Relaxed structures from a DFT study of interstitial H near the interface of amorphous HfO2 on amorphous InGa3Zn2O8

They can include metastable forms and reference structures, such as a clean host or a free molecule. Learned potentials proposed many of the starting structures, and made any amorphous part.

A periodic cell (Ga30HHf40In10O160Zn20, charge -1), relaxed in r2SCAN:
261
Lattice="11 0 0 0 11 0 0 0 25.96" pbc="T T T"
Ga 0.876 4.84 0.158
O 0.58 1.333 0.439
Ga 1.82 9.233 0.416
O 4.395 0.024 0.679
O 4.476 5.717 0.726
O 10.285 5.854 0.912
Zn 4.828 1.907 0.988
O 0.134 8.294 1.046
O 3.59 8.511 1.04
In 9.788 2.44 1.121
O 7.684 9.934 1.267
O 1.818 5.552 1.635
Zn 7.319 0.83 1.693
O 7.154 5.775 1.69
Zn 6.994 7.909 1.76
In 9.74 9.741 1.844
O 1.32 10.35 1.917
Ga 1.476 1.246 2.114
Zn 5.671 4.548 2.064
Ga 4.545 9.79 2.12
O 3.207 2.036 2.188
O 6.247 2.627 2.167
Ga 0.495 6.802 2.251
O 0.644 3.023 2.402
O 8.847 7.71 2.41
O 9.352 0.819 2.464
Ga 8.868 5.646 2.537
In 3.499 6.761 2.473
O 8.978 3.74 2.601
Zn 2.592 3.845 2.694
O 5.289 8.027 2.925
O 5.851 0.059 2.992
O 1.76 7.838 3.119
O 4.215 4.877 3.385
O 10.587 5.832 3.547
Zn 7.58 2.891 3.618
O 3.499 10.147 3.617
Zn 4.13 1.041 3.704
Ga 1.654 9.653 3.681
Ga 0.114 4.076 3.86
O 10.242 9.604 3.975
O 1.194 0.712 4.06
O 8.186 5.982 4.346
In 10.1 0.746 4.482
In 9.008 7.922 4.524
Ga 6.764 10.63 4.503
O 1.852 4.283 4.578
Ga 5.452 7.852 4.759
O 7.085 8.877 4.831
O 3.473 6.872 4.908
O 8.046 0.942 4.963
O 10.249 2.934 5.027
O 6.631 3.502 5.135
Ga 3.434 5.019 5.172
O 3.684 2.003 5.257
Ga 7.202 5.148 5.591
O 1.619 9.284 5.558
O 5.888 6.397 5.763
O 5.859 0.26 5.988
In 1.913 1.241 5.99
Ga 2.752 8.006 6.136
Zn 5.068 2.883 6.19
O 4.566 8.665 6.387
O 9.735 7.879 6.477
O 10.819 0.306 6.552
Zn 0.01 9.307 6.632
Ga 7.467 1.113 6.769
Ga 10.451 3.373 6.789
O 4.061 4.504 6.857
Ga 4.741 10.369 7.109
O 1.063 2.632 7.31
O 10.53 5.117 7.306
O 7.932 5.171 7.314
O 3.027 0.007 7.381
Zn 5.65 7.223 7.441
O 6.315 2.312 7.598
O 9.096 2.295 7.576
Ga 9.121 6.591 7.632
O 2.027 7.416 7.723
O 8.304 10.746 7.799
Ga 9.935 0.599 8.205
Zn 0.933 5.857 8.27
O 7.401 7.628 8.255
O 5.764 10.383 8.629
In 7.703 3.581 8.692
O 0.384 9.805 8.651
Ga 4.209 4.645 8.784
O 4.542 6.632 8.908
Ga 7.444 9.406 8.862
Ga 2.188 10.323 8.88
Zn 1.768 2.639 9.017
Zn 5.468 1.513 9.188
O 3.769 2.849 9.161
O 10.204 6.882 9.219
Ga 2.846 7.374 9.456
O 6.013 4.598 9.608
O 2.362 5.448 9.605
O 3.451 9.165 9.569
O 1.948 0.757 9.963
O 9.918 0.988 10.04
Ga 10.719 8.676 10.007
O 7.185 2.021 10.095
O 8.948 9.313 10.136
In 6.334 6.624 10.194
O 8.873 4.142 10.457
O 6.429 8.82 10.496
O 1.335 7.827 10.607
Ga 9.562 5.857 10.685
Ga 4.863 9.877 10.659
O 4.841 0.7 10.799
O 1.137 3.125 10.761
Ga 8.321 0.909 11.021
Zn 0.497 0.43 11.145
In 3.304 1.987 11.208
O 8.154 6.84 11.2
Ga 1.843 4.792 11.413
Zn 7.207 3.45 11.544
O 3.539 4.015 11.701
O 10.982 5.311 11.694
Ga 7.959 8.786 11.697
O 5.073 6.682 11.863
O 0.083 9.596 11.866
In 10.265 3.135 12.024
O 7.714 10.66 12.223
O 4.505 9.36 12.376
O 8.337 2.09 12.508
Ga 4.73 5.062 12.527
Ga 1.129 8.034 12.498
O 10.958 1.279 12.812
O 2.109 6.315 12.828
O 2.783 0.92 12.915
O 6.244 4.136 12.967
Zn 5.684 8.057 13.183
O 1.272 3.703 13.335
O 10.581 7.393 13.402
O 7.588 8.226 13.39
Zn 10.355 10.404 13.469
Zn 3.453 10.212 13.625
O 9.7 4.192 13.814
Hf 0.248 5.508 13.877
Hf 7.409 0.801 14.089
Hf 1.538 1.916 14.105
O 2.097 8.614 14.06
O 4.304 5.241 14.376
Zn 8.911 7.419 14.539
O 5.717 2.027 14.691
Hf 3.172 6.918 14.712
O 8.919 10.671 14.746
Hf 5.757 4.021 15.036
O 4.909 7.941 14.959
O 0.539 10.823 15.046
O 6.112 10.611 15.248
O 8.448 2.13 15.344
O 1.659 5.659 15.374
O 3.008 2.426 15.482
O 3.296 10.571 15.516
O 7.348 5.059 15.584
O 10.073 5.946 15.617
O 0.357 2.229 15.747
Hf 9.148 4.071 15.824
Hf 9.933 0.853 16.115
Hf 4.588 0.991 16.099
Hf 1.559 9.466 16.148
O 7.936 7.855 16.158
Hf 6.158 8.859 16.41
O 2.692 7.677 16.599
O 10.986 8.115 16.686
O 5.399 3.962 17.01
Hf 1.823 3.011 17.141
O 10.957 4.133 17.074
Hf 0.685 6.217 17.092
O 5.47 7.198 17.548
O 10.124 10.386 17.499
O 5.948 1.228 17.579
O 8.439 4.277 17.727
Hf 9.129 8.496 17.729
Hf 6.856 5.645 17.794
O 9.513 1.835 17.888
O 3.496 1.886 17.867
O 4.929 9.731 17.893
O 7.486 9.706 17.859
O 2.144 10.108 17.88
O 2.183 4.839 18.014
Hf 3.677 8.09 18.437
O 1.054 1.806 18.544
O 8.236 6.856 18.684
Hf 5.27 2.867 18.787
Hf 10.059 3.653 18.917
O 10.748 5.777 18.916
O 1.644 7.528 18.975
Hf 6.378 10.949 19.17
Hf 10.042 0.409 19.266
Hf 2.67 0.516 19.303
O 6.069 4.792 19.401
O 10.131 8.443 19.52
O 3.822 6.465 19.663
O 6.909 2.128 19.772
Hf 1.769 5.635 19.933
O 4.626 0.946 19.961
O 3.242 9.429 20.083
O 8.304 10.822 20.073
O 0.773 10.802 20.158
O 0.728 3.906 20.33
O 8.87 4.542 20.288
O 9.871 2.08 20.449
O 4.167 3.458 20.404
Hf 9.456 6.518 20.47
Hf 0.959 8.786 20.499
O 6.085 9.732 20.857
O 2.372 1.592 21.126
Hf 4.728 5.339 21.182
Hf 7.6 3.266 21.279
O 0.405 6.822 21.276
O 8.025 7.678 21.311
Hf 0.573 2.278 21.533
O 2.637 5.631 21.746
O 10.167 9.543 21.829
Hf 8.008 9.633 21.754
Hf 4.347 9.061 21.884
Hf 4.226 2.02 21.988
O 6.636 4.921 21.96
O 5.259 7.189 22.013
O 2.263 8.495 22.155
O 6.244 2.154 22.487
O 9.134 5.748 22.527
O 4.269 10.979 22.523
O 8.751 2.789 22.883
O 4.26 3.975 22.857
Hf 7.206 6.679 22.978
O 0.552 3.442 23.131
Hf 1.641 6.821 23.111
O 0.386 0.929 23.22
O 7.073 8.728 23.415
O 8.551 10.799 23.414
Hf 10.513 10.177 23.655
Hf 9.732 4.329 23.815
O 0.177 8.238 23.841
O 3.234 1.772 23.986
O 4.222 8.948 24.04
O 3.179 6.243 24.292
Hf 7.159 2.2 24.394
O 0.327 5.821 24.498
O 5.785 5.964 24.472
Hf 3.965 10.906 24.584
O 6.118 0.336 24.688
Hf 1.31 2.064 24.7
Hf 4.142 4.431 24.76
O 8.406 6.774 24.786
O 8.055 4.005 24.938
O 1.985 10.562 25.022
Hf 7.437 9.876 25.114
O 5.49 3.008 25.395
Hf 4.526 7.444 25.374
Hf 10.171 7.397 25.373
H 1.97 7.953 25.382
O 9.511 9.448 25.383
O 10.694 3.479 25.502
O 2.333 3.77 25.486
Zn 7.214 5.503 25.78
O 8.241 1.392 25.922
O 6.228 8.344 25.94

A periodic cell (Ga30HHf40In10O160Zn20, charge +1), relaxed in r2SCAN:
261
Lattice="11 0 0 0 11 0 0 0 25.96" pbc="T T T"
O 6.23 8.362 0.009
Ga 0.833 4.8 0.179
O 0.589 1.292 0.367
Ga 1.842 9.327 0.543
O 4.395 5.615 0.724
O 0.703 7.906 0.659
O 4.288 10.966 0.654
O 10.328 5.779 0.947
Zn 4.765 1.877 0.955
O 3.463 8.401 0.999
In 9.686 2.424 1.063
H 2.968 5.448 1.065
O 7.705 9.823 1.387
O 2.051 5.429 1.581
Zn 7.251 0.79 1.707
O 7.215 5.936 1.712
Zn 7.046 7.943 1.759
In 9.798 9.888 1.818
O 1.005 10.323 1.914
Ga 1.381 1.297 2.093
O 6.132 2.678 2.138
Zn 5.646 4.628 2.078
Ga 4.5 9.766 2.08
O 3.151 1.99 2.162
O 0.579 3.041 2.339
Ga 0.243 6.961 2.258
O 9.416 7.788 2.357
O 9.288 0.874 2.479
O 8.813 3.674 2.529
Ga 8.894 5.518 2.579
Zn 2.735 3.771 2.786
In 3.355 6.931 2.772
O 5.228 8.094 2.942
O 5.783 0.064 2.968
O 1.526 7.887 3.202
O 4.22 5.002 3.423
O 10.622 5.709 3.523
O 3.319 10.136 3.456
Zn 7.462 2.837 3.613
Zn 4.027 0.978 3.699
Ga 1.446 9.725 3.762
Ga 0.227 4.026 3.883
O 1.177 0.784 4.035
O 10.313 9.735 4.033
O 8.179 6.128 4.27
In 10.082 0.857 4.522
In 9.16 7.988 4.507
Ga 6.791 10.715 4.453
O 1.942 4.172 4.582
O 7.224 8.957 4.653
Ga 5.612 7.993 4.758
O 8.013 1.064 4.93
O 10.251 2.988 5.038
O 3.276 6.861 4.968
O 6.558 3.625 5.066
Ga 3.447 5.043 5.236
O 3.707 1.942 5.269
Ga 7.211 5.232 5.529
O 1.641 9.399 5.622
O 5.862 6.468 5.689
O 5.9 0.234 5.967
In 1.915 1.24 6.032
Zn 5.07 2.905 6.173
Ga 2.75 8.087 6.185
O 4.599 8.712 6.307
O 9.792 7.912 6.467
O 10.837 0.374 6.563
Zn 0.028 9.365 6.716
Ga 7.47 1.121 6.784
Ga 10.466 3.423 6.814
O 4.1 4.527 6.875
Ga 4.763 10.397 7.116
O 7.939 5.216 7.243
O 1.091 2.69 7.304
O 10.547 5.172 7.302
O 3.056 0.023 7.413
Zn 5.656 7.208 7.426
O 6.324 2.34 7.561
O 9.106 2.34 7.573
Ga 9.128 6.636 7.625
O 2.031 7.495 7.761
O 8.348 10.765 7.762
Ga 9.946 0.656 8.226
O 7.417 7.669 8.192
Zn 0.927 5.923 8.306
O 5.812 10.432 8.6
In 7.698 3.63 8.667
O 0.399 9.86 8.675
Ga 4.201 4.668 8.815
Ga 7.46 9.433 8.845
O 4.551 6.667 8.892
Ga 2.217 10.348 8.922
Zn 1.774 2.667 9.027
Zn 5.473 1.548 9.178
O 3.779 2.863 9.152
O 10.209 6.927 9.214
Ga 2.865 7.408 9.484
O 6.017 4.636 9.586
O 2.38 5.479 9.604
O 3.489 9.194 9.589
O 1.958 0.791 9.982
Ga 10.724 8.72 10.025
O 9.922 1.031 10.053
O 7.19 2.057 10.066
O 8.945 9.355 10.12
In 6.325 6.652 10.204
O 8.865 4.179 10.431
O 6.429 8.838 10.47
O 1.348 7.863 10.607
Ga 9.562 5.886 10.678
Ga 4.883 9.901 10.7
O 4.861 0.721 10.788
O 1.131 3.157 10.758
Ga 8.306 0.936 11.009
Zn 0.503 0.464 11.162
In 3.329 2.005 11.214
O 8.155 6.878 11.174
Ga 1.847 4.813 11.424
Zn 7.22 3.476 11.54
O 3.554 4.039 11.669
O 10.978 5.337 11.684
Ga 7.955 8.817 11.683
O 5.067 6.705 11.868
O 0.078 9.618 11.851
In 10.267 3.146 12.005
O 7.687 10.685 12.204
O 4.538 9.391 12.411
O 8.344 2.109 12.493
Ga 4.735 5.078 12.523
Ga 1.138 8.055 12.498
O 10.977 1.302 12.834
O 2.11 6.334 12.815
O 2.807 0.943 12.925
O 6.238 4.137 12.966
Zn 5.699 8.066 13.205
O 1.296 3.74 13.323
O 10.588 7.423 13.402
O 7.6 8.25 13.375
Zn 10.358 10.411 13.465
Zn 3.455 10.228 13.645
O 9.71 4.196 13.797
Hf 0.241 5.531 13.864
Hf 7.408 0.803 14.081
Hf 1.567 1.962 14.095
O 2.112 8.627 14.056
O 4.288 5.241 14.364
Zn 8.924 7.468 14.533
O 5.726 2.02 14.687
Hf 3.175 6.924 14.704
O 8.908 10.667 14.733
Hf 5.723 4.01 15.031
O 4.914 7.942 14.972
O 0.508 10.763 15.051
O 8.47 2.132 15.328
O 6.116 10.61 15.268
O 1.652 5.673 15.356
O 3.042 2.459 15.488
O 3.289 10.584 15.538
O 7.311 5.062 15.581
O 10.06 5.955 15.605
O 0.419 2.16 15.764
Hf 9.116 4.09 15.789
Hf 9.935 0.835 16.104
Hf 4.599 0.988 16.101
Hf 1.557 9.45 16.147
O 7.94 7.875 16.153
Hf 6.159 8.856 16.423
O 2.693 7.664 16.596
O 10.985 8.101 16.701
O 5.4 3.924 17.016
O 10.946 4.105 17.035
Hf 1.827 2.979 17.147
Hf 0.674 6.198 17.069
O 5.465 7.171 17.542
O 10.104 10.37 17.503
O 5.941 1.184 17.609
O 8.426 4.256 17.704
Hf 9.127 8.48 17.734
Hf 6.838 5.618 17.785
O 9.506 1.812 17.886
O 3.488 1.852 17.88
O 4.935 9.694 17.937
O 7.484 9.685 17.902
O 2.137 10.074 17.896
O 2.175 4.816 18.005
Hf 3.675 8.067 18.424
O 1.036 1.782 18.57
O 8.225 6.831 18.675
Hf 5.273 2.825 18.781
Hf 10.04 3.628 18.878
O 10.739 5.746 18.894
O 1.642 7.495 18.976
Hf 6.384 10.908 19.211
Hf 10.039 0.394 19.259
Hf 2.651 0.484 19.304
O 6.056 4.761 19.405
O 10.122 8.419 19.541
O 3.829 6.454 19.677
O 6.901 2.077 19.791
Hf 1.768 5.602 19.906
O 4.612 0.906 19.992
O 3.236 9.395 20.093
O 8.329 10.784 20.128
O 8.835 4.503 20.245
O 0.754 10.77 20.17
O 0.709 3.887 20.318
O 4.163 3.416 20.396
Hf 9.448 6.478 20.427
O 9.825 2.067 20.466
Hf 0.959 8.75 20.495
O 6.117 9.705 20.936
O 2.347 1.576 21.131
Hf 4.743 5.29 21.141
Hf 7.625 3.215 21.271
O 0.395 6.769 21.256
O 8.037 7.655 21.322
Hf 0.543 2.274 21.508
O 2.649 5.554 21.731
Hf 8.072 9.599 21.805
Hf 4.345 8.994 21.857
O 10.224 9.479 21.912
Hf 4.207 1.962 21.95
O 6.633 4.857 21.976
O 5.29 7.134 22.035
O 2.27 8.403 22.146
O 6.223 2.084 22.494
O 9.123 5.673 22.456
O 4.208 10.913 22.511
O 4.241 3.925 22.843
O 8.685 2.771 22.95
Hf 7.229 6.627 22.939
Hf 1.619 6.717 23.047
O 0.454 3.436 23.121
O 0.42 0.896 23.217
O 7.217 8.653 23.517
O 8.638 10.739 23.513
Hf 10.628 10.131 23.718
Hf 9.638 4.348 23.866
O 0.272 8.17 23.892
O 3.165 1.691 24.012
O 4.253 8.867 24.033
Hf 7.105 2.123 24.377
O 3.094 6.304 24.391
O 0.305 5.744 24.483
O 5.786 5.908 24.512
Hf 3.925 10.831 24.535
Hf 1.257 2.136 24.645
O 6.068 0.239 24.674
Hf 4.138 4.401 24.716
O 8.49 6.488 24.736
O 1.939 10.271 24.955
O 8.039 3.837 25.105
Hf 7.484 9.891 25.156
O 5.422 2.937 25.346
Hf 10.211 7.328 25.35
O 2.309 3.792 25.444
Hf 4.585 7.396 25.367
O 10.657 3.449 25.51
O 9.612 9.377 25.532
Zn 7.222 5.41 25.818
O 8.155 1.18 25.928

A periodic cell (Ga30HHf40In10O160Zn20, charge -1), relaxed in r2SCAN:
261
Lattice="11 0 0 0 11 0 0 0 25.96" pbc="T T T"
Ga 0.826 4.814 0.167
O 0.581 1.329 0.378
Ga 1.726 9.451 0.535
O 4.361 0.128 0.641
O 4.31 4.061 0.937
O 10.271 5.844 0.919
O 0.405 8.161 0.861
O 3.39 8.656 0.871
Zn 4.76 2.082 0.967
In 9.693 2.424 1.071
H 4.489 6.426 1.056
O 7.69 9.939 1.327
O 1.856 5.582 1.577
Zn 7.254 0.824 1.69
O 7.13 5.832 1.704
Zn 7.012 7.946 1.763
In 9.774 9.788 1.827
O 1.005 10.419 1.967
Ga 1.371 1.349 2.145
Ga 4.468 9.876 2.072
O 6.338 2.507 2.172
Zn 5.785 4.457 2.185
Ga 0.526 6.782 2.229
O 3.112 1.971 2.269
O 0.549 3.072 2.294
O 8.96 7.751 2.343
Zn 2.883 3.936 2.449
O 9.336 0.847 2.471
O 8.872 3.743 2.517
Ga 8.883 5.622 2.532
In 3.482 6.884 2.531
O 5.238 8.193 2.898
O 5.747 0.05 3.026
O 1.697 7.881 3.147
O 4.367 5.041 3.456
O 10.615 5.804 3.523
O 3.32 10.175 3.497
Zn 4.039 1.03 3.725
Zn 7.619 2.825 3.655
Ga 1.493 9.69 3.733
Ga 0.268 4.085 3.822
O 10.294 9.632 3.99
O 1.148 0.778 4.098
O 8.197 6.037 4.309
O 2.001 4.278 4.432
In 10.081 0.807 4.492
In 9.051 7.949 4.49
Ga 6.75 10.658 4.477
Ga 5.455 7.93 4.732
O 7.123 8.905 4.762
O 8.027 0.995 4.947
O 3.453 6.958 4.907
O 10.291 3.003 4.989
O 6.619 3.555 5.106
Ga 3.494 5.091 5.14
O 3.714 1.913 5.349
Ga 7.193 5.201 5.546
O 1.603 9.354 5.608
O 5.896 6.471 5.729
O 5.9 0.241 6.008
In 1.898 1.24 6.028
Zn 5.064 2.93 6.173
Ga 2.751 8.076 6.154
O 4.574 8.723 6.377
O 9.733 7.911 6.463
O 10.797 0.344 6.572
Zn 10.99 9.342 6.683
Ga 7.453 1.133 6.771
Ga 10.45 3.425 6.76
O 4.075 4.558 6.841
Ga 4.742 10.416 7.13
O 1.055 2.678 7.304
O 7.924 5.21 7.277
O 10.532 5.163 7.296
O 3.024 0.017 7.421
Zn 5.653 7.259 7.425
O 6.309 2.345 7.586
O 9.092 2.346 7.551
Ga 9.114 6.626 7.618
O 2.035 7.458 7.734
O 8.301 10.787 7.812
Ga 9.918 0.667 8.21
O 7.402 7.663 8.247
Zn 0.931 5.9 8.271
In 7.695 3.623 8.669
O 0.392 9.822 8.672
O 5.763 10.415 8.652
Ga 4.208 4.678 8.768
O 4.548 6.667 8.897
Ga 7.444 9.437 8.867
Ga 2.191 10.335 8.915
Zn 1.765 2.673 9.011
Zn 5.459 1.559 9.188
O 3.764 2.883 9.152
O 10.199 6.911 9.213
Ga 2.853 7.398 9.466
O 6.011 4.629 9.599
O 2.368 5.475 9.601
O 3.453 9.185 9.613
O 1.941 0.788 9.972
O 9.91 1.029 10.044
Ga 10.717 8.694 10.016
O 7.183 2.056 10.08
O 8.948 9.342 10.142
In 6.326 6.652 10.194
O 8.869 4.169 10.442
O 6.43 8.839 10.498
O 1.332 7.835 10.614
Ga 9.56 5.88 10.678
Ga 4.877 9.914 10.674
O 4.841 0.739 10.802
O 1.135 3.155 10.758
Ga 8.304 0.936 11.015
Zn 0.486 0.45 11.142
In 3.295 2.012 11.211
O 8.152 6.862 11.194
Ga 1.845 4.818 11.413
Zn 7.209 3.477 11.536
O 3.542 4.037 11.701
O 10.978 5.336 11.693
Ga 7.958 8.807 11.696
O 5.074 6.702 11.875
O 0.089 9.613 11.866
In 10.26 3.155 12.013
O 7.689 10.684 12.211
O 4.538 9.402 12.397
O 8.333 2.111 12.5
Ga 4.735 5.078 12.534
Ga 1.136 8.045 12.502
O 10.955 1.298 12.81
O 2.114 6.327 12.829
O 2.782 0.935 12.92
O 6.25 4.152 12.972
Zn 5.693 8.077 13.199
O 1.276 3.724 13.326
O 10.591 7.413 13.416
O 7.6 8.246 13.39
Zn 10.37 10.415 13.468
Zn 3.447 10.226 13.631
O 9.703 4.204 13.811
Hf 0.25 5.523 13.88
Hf 7.402 0.801 14.081
Hf 1.532 1.938 14.096
O 2.109 8.621 14.063
O 4.312 5.244 14.387
Zn 8.921 7.441 14.544
O 5.713 2.033 14.687
Hf 3.18 6.922 14.719
O 8.921 10.678 14.724
Hf 5.771 4.026 15.04
O 4.919 7.941 14.974
O 0.551 10.83 15.047
O 8.442 2.134 15.33
O 6.119 10.607 15.257
O 1.665 5.664 15.373
O 2.997 2.429 15.485
O 3.304 10.561 15.53
O 7.359 5.056 15.596
O 10.082 5.946 15.623
O 0.34 2.252 15.726
Hf 9.164 4.067 15.82
Hf 9.932 0.857 16.096
Hf 4.587 0.991 16.089
O 7.95 7.879 16.16
Hf 1.558 9.463 16.155
Hf 6.161 8.855 16.432
O 2.699 7.67 16.609
O 10.996 8.108 16.704
O 5.415 3.959 17.029
Hf 1.822 3.003 17.142
O 10.973 4.136 17.079
Hf 0.702 6.214 17.102
O 10.123 10.377 17.472
O 5.928 1.182 17.575
O 5.481 7.162 17.555
O 8.453 4.274 17.727
Hf 9.134 8.488 17.742
Hf 6.86 5.61 17.826
O 9.516 1.837 17.858
O 3.492 1.88 17.866
O 4.94 9.682 17.933
O 7.495 9.701 17.889
O 2.142 10.091 17.888
O 2.2 4.836 18.019
O 1.046 1.762 18.515
Hf 3.689 8.06 18.45
O 8.237 6.848 18.691
Hf 5.269 2.828 18.779
Hf 10.066 3.653 18.913
O 10.757 5.777 18.921
O 1.66 7.506 18.995
Hf 10.062 0.406 19.231
Hf 6.404 10.941 19.208
Hf 2.675 0.498 19.301
O 6.154 4.713 19.465
O 10.132 8.443 19.545
O 6.936 2.081 19.703
O 3.852 6.453 19.712
O 4.631 0.93 19.95
Hf 1.781 5.616 19.946
O 3.24 9.421 20.092
O 8.358 10.798 20.11
O 0.759 10.785 20.177
O 0.75 3.885 20.297
O 8.89 4.545 20.294
O 9.881 2.073 20.401
O 4.181 3.456 20.398
Hf 9.46 6.522 20.475
Hf 0.967 8.766 20.53
O 6.119 9.739 20.916
O 2.369 1.599 21.088
Hf 7.532 3.302 21.2
Hf 4.713 5.307 21.251
O 0.409 6.783 21.285
O 8.004 7.676 21.324
Hf 0.555 2.251 21.5
O 2.645 5.587 21.783
Hf 8.078 9.634 21.806
Hf 4.345 9.067 21.876
O 10.247 9.422 21.942
Hf 4.203 2.023 21.989
O 6.609 4.923 22.044
O 5.245 7.172 22.125
O 2.274 8.421 22.151
O 6.238 2.085 22.345
O 9.117 5.789 22.514
O 4.2 10.977 22.506
O 8.7 2.821 22.782
O 4.227 3.93 22.868
Hf 7.224 6.7 22.986
O 0.451 3.447 23.071
Hf 1.635 6.748 23.132
O 0.385 0.916 23.171
O 7.172 8.72 23.475
O 8.647 10.793 23.45
Hf 10.648 10.14 23.735
Hf 9.667 4.324 23.786
O 3.136 1.731 23.99
O 0.364 8.21 24.006
O 4.194 8.974 24.012
Hf 7.175 2.082 24.257
O 0.244 5.782 24.467
O 3.059 6.334 24.526
O 6.083 0.226 24.557
Hf 1.224 2.133 24.65
Hf 3.943 10.931 24.575
O 5.649 5.894 24.721
Hf 4.149 4.335 24.846
O 8.368 6.661 24.799
O 8.041 3.886 24.945
O 1.87 10.393 24.934
O 5.529 2.815 25.056
Hf 7.488 9.943 25.158
O 2.194 3.821 25.308
Hf 4.537 7.547 25.349
Hf 10.151 7.339 25.382
O 10.613 3.473 25.479
O 9.571 9.409 25.451
O 8.205 1.211 25.842
Zn 7.225 5.362 25.823
O 6.219 8.429 25.954
